Relaxed crystal structures

TiO2 (P321), relaxed in r2SCAN:
{"group": "P321", "cell": {"a": 8.452, "c": 4.466}, "sites": [["Ti", "1a", 0, 0, 0], ["Ti", "2d", "1/3", "2/3", 0.4947], ["Ti", "3e", 0.3667, 0, 0], ["Ti", "3f", 0.7006, 0, 0.5], ["O", "6g", 0.1181, 0.8946, 0.7674], ["O", "6g", 0.4352, 0.5452, 0.7395], ["O", "6g", 0.2253, 0.7832, 0.2673]]}

SnO2 (P321), relaxed in r2SCAN:
{"group": "P321", "cell": {"a": 8.969, "c": 4.61}, "sites": [["Sn", "1a", 0, 0, 0], ["Sn", "2d", "1/3", "2/3", 0.5056], ["Sn", "3e", 0.3586, 0, 0], ["Sn", "3f", 0.6938, 0, 0.5], ["O", "6g", 0.1244, 0.9012, 0.7675], ["O", "6g", 0.4263, 0.5368, 0.7429], ["O", "6g", 0.2267, 0.7836, 0.2678]]}

Ti11SnO24 (P-31m), relaxed in r2SCAN:
{"group": "P-31m", "cell": {"a": 9.882, "c": 4.438}, "sites": [["Sn", "1a", 0, 0, 0], ["Ti", "2c", "1/3", "2/3", 0], ["Ti", "3f", 0.5, 0, 0], ["Ti", "6j", 0.1715, 0.8285, 0.5], ["O", "6k", 0.1751, 0, 0.2678], ["O", "6k", 0.3363, 0, 0.7249], ["O", "12l", 0.1659, 0.5017, 0.232]]}

Ti2SnO6 (P-31m), relaxed in PBEsol:
{"group": "P-31m", "cell": {"a": 5.007, "c": 4.447}, "sites": [["Sn", "1a", 0, 0, 0], ["Ti", "2d", "1/3", "2/3", 0.5], ["O", "6k", 0.3447, 0, 0.2645]]}

TiO2 (P321), relaxed in PBEsol:
{"group": "P321", "cell": {"a": 8.423, "c": 4.455}, "sites": [["Ti", "1a", 0, 0, 0], ["Ti", "2d", "1/3", "2/3", 0.4942], ["Ti", "3e", 0.3658, 0, 0], ["Ti", "3f", 0.6997, 0, 0.5], ["O", "6g", 0.1186, 0.8946, 0.7677], ["O", "6g", 0.4354, 0.5453, 0.7381], ["O", "6g", 0.225, 0.7832, 0.2657]]}
